Relaxed structures: In0.5625Al0.3125Ga0.125As/InAs0.4375P0.5625 on InP(001)

Each layer is strained to the substrate's lattice, and an alloy is one quasirandom cell.

A superlattice of the two layers (Al6As33Ga4In38P15), relaxed in r2SCAN:
96
Lattice="8.3226 0 0 0 8.3226 0 0 0 35.9148" pbc="T T T"
Ga 4.212 4.167 0.726
In 4.201 8.319 0.743
In 8.266 4.199 0.791
In 8.27 8.282 0.778
As 2.199 4.181 2.124
As 2.084 8.301 2.248
As 6.114 4.175 2.316
As 6.223 8.314 2.422
In 2.118 2.118 3.707
Ga 6.196 2.113 3.724
In 2.132 6.201 3.776
Al 6.195 6.216 3.751
As 8.226 2.19 5.117
As 4.251 2.08 5.24
As 8.209 6.133 5.161
As 4.283 6.243 5.299
Al 4.21 0.021 6.622
In 8.267 0.019 6.606
Al 4.207 4.14 6.611
Al 8.269 4.142 6.594
As 2.076 4.153 7.874
As 2.185 0.001 7.995
As 6.24 4.057 8.016
As 6.125 0.102 8.14
In 2.121 2.118 9.535
Al 6.21 2.121 9.539
In 2.128 6.198 9.527
In 6.212 6.202 9.531
As 8.216 2.084 10.934
As 0 6.246 11.034
As 4.278 2.198 11.065
As 4.182 6.13 11.161
In 4.222 0.028 12.564
In 8.255 0.033 12.558
Ga 4.219 4.139 12.593
In 8.272 4.135 12.554
As 2.172 4.131 13.943
As 2.075 0.025 14.024
As 6.161 4.16 14.141
As 6.241 0.007 14.243
In 2.09 6.218 15.516
In 2.099 2.101 15.575
Ga 6.225 2.113 15.57
Al 6.229 6.217 15.555
As 4.264 2.095 17.043
As 8.222 2.115 17.005
As 4.254 6.225 16.995
As 8.228 6.205 16.979
In 8.248 8.315 18.537
In 4.191 4.18 18.62
In 8.293 4.167 18.626
In 4.232 8.304 18.57
As 2.073 8.313 20.046
P 2.085 4.174 20.07
P 6.238 4.174 20.123
P 6.246 8.308 20.107
In 2.116 2.116 21.578
In 6.211 2.076 21.557
In 2.077 6.209 21.616
In 6.243 6.244 21.599
P 4.175 2.084 23.079
As 8.313 2.084 23.103
P 4.171 6.238 23.08
P 8.311 6.236 23.085
In 4.196 -0.001 24.554
In 4.202 4.162 24.562
In 8.279 4.212 24.619
In 8.284 8.27 24.611
As 2.095 4.178 26.116
P 6.224 4.177 26.109
As 2.096 8.306 26.112
P 6.223 8.306 26.105
In 6.241 2.082 27.564
In 6.2 6.239 27.614
In 2.077 2.077 27.659
In 2.126 6.245 27.708
As 4.187 2.086 29.18
As 8.294 2.079 29.193
P 4.19 6.235 29.176
As 8.298 6.246 29.191
In 4.167 4.209 30.711
In 4.206 8.274 30.686
In 8.277 0 30.777
In 8.32 4.164 30.768
P 2.102 4.181 32.217
P 6.223 4.177 32.206
As 2.119 8.308 32.263
P 6.203 8.307 32.253
In 2.16 2.145 33.745
In 6.171 2.102 33.673
In 6.22 6.219 33.722
In 2.105 6.182 33.799
As 8.297 2.086 35.18
P 8.292 6.234 35.193
P 4.197 2.186 35.286
P 4.197 6.137 35.28
